Relaxed surfaces of Nb4N5 (I-4m2)

Miller indices refer to the conventional cell with roughly a = 2.9 Å, c = 21.9 Å. A slab's termination, or an adsorbate's site, needn't be the most stable one. Unless it was free, the lattice is the bulk crystal's, which may come from another functional.

A (001) slab with H added as an adsorbate (HN25Nb20), relaxed in RPBE with the first 25 atoms held:
46
Lattice="2.9693 5.9386 0 -5.9386 2.9693 0 0 0 24.0875" pbc="T T F"
N 0 0 6.136
N -2.969 2.969 6.136
N 0 2.969 6.136
N -2.969 5.939 6.136
N 0 5.939 6.136
Nb -1.485 1.485 6.709
Nb -4.454 4.454 6.709
Nb -1.485 4.454 6.709
Nb 1.485 4.454 6.709
Nb -1.485 7.423 6.709
N -4.454 2.969 8.475
N -1.485 2.969 8.475
N 1.485 2.969 8.475
N -1.485 5.939 8.475
N 1.485 5.939 8.475
Nb -2.969 1.485 9.374
Nb 0 1.485 9.374
Nb -2.969 4.454 9.374
Nb 0 4.454 9.374
Nb -2.969 7.423 9.374
N -1.485 1.485 10.794
N -4.454 4.454 10.794
N -1.485 4.454 10.794
N 1.485 4.454 10.794
N -1.485 7.423 10.794
Nb -4.449 2.971 12.206
Nb -1.488 2.968 12.206
Nb -4.448 5.938 12.203
Nb -1.484 5.939 12.203
Nb 1.48 5.94 12.203
N -2.967 1.496 13.131
N 0 1.485 13.1
N -2.971 4.443 13.131
N -0.002 4.452 13.101
N -2.967 7.425 13.101
Nb -1.452 1.446 14.836
Nb -4.49 4.492 14.836
Nb -1.443 4.485 14.836
Nb 1.483 4.454 14.848
Nb -1.53 7.391 14.836
N -0.008 0.009 15.433
N 0.003 2.96 15.433
N -2.961 5.946 15.442
N -0.013 5.931 15.442
N -2.972 2.969 15.584
H -2.972 2.969 16.616
